Relaxed crystal structures

In3GaTi2O10 (P21), relaxed in r2SCAN+U:
{"group": "P2_1", "cell": {"a": 5.898, "b": 10.116, "c": 6.386, "beta": 107.98}, "sites": [["Ga", "2a", 0.1958, 0, 0.4941], ["In", "2a", 0.2277, 0.8259, 0.9963], ["In", "2a", 0.2495, 0.1551, 0.003], ["In", "2a", 0.2701, 0.4909, 0.0034], ["Ti", "2a", 0.2577, 0.6605, 0.5], ["Ti", "2a", 0.2981, 0.3136, 0.5091], ["O", "2a", 0.056, 0.1998, 0.503], ["O", "2a", 0.1085, 0.9912, 0.1688], ["O", "2a", 0.1389, 0.6579, 0.1681], ["O", "2a", 0.13, 0.473, 0.5014], ["O", "2a", 0.1685, 0.3233, 0.1711], ["O", "2a", 0.3322, 0.9914, 0.8275], ["O", "2a", 0.3599, 0.6582, 0.8326], ["O", "2a", 0.3725, 0.839, 0.4975], ["O", "2a", 0.3904, 0.3238, 0.8321], ["O", "2a", 0.4406, 0.1188, 0.4963]]}

Sc3GaTi2O10 (P21), relaxed in r2SCAN+U:
{"group": "P2_1", "cell": {"a": 5.901, "b": 10.083, "c": 6.139, "beta": 108.39}, "sites": [["Ga", "2a", 0.2041, 0, 0.5069], ["Sc", "2a", 0.2372, 0.8228, 1.0175], ["Sc", "2a", 0.2694, 0.1486, 0.0401], ["Sc", "2a", 0.2558, 0.4861, -0.0313], ["Ti", "2a", 0.2493, 0.6583, 0.4895], ["Ti", "2a", 0.2956, 0.3123, 0.5028], ["O", "2a", 0.0579, 0.1993, 0.5129], ["O", "2a", 0.1065, 0.9878, 0.1631], ["O", "2a", 0.144, 0.648, 0.1617], ["O", "2a", 0.1346, 0.4728, 0.5254], ["O", "2a", 0.1644, 0.3257, 0.1646], ["O", "2a", 0.3367, 0.992, 0.8382], ["O", "2a", 0.3509, 0.6616, 0.8367], ["O", "2a", 0.3676, 0.8379, 0.4768], ["O", "2a", 0.3957, 0.3179, 0.8403], ["O", "2a", 0.4227, 0.1225, 0.4507]]}
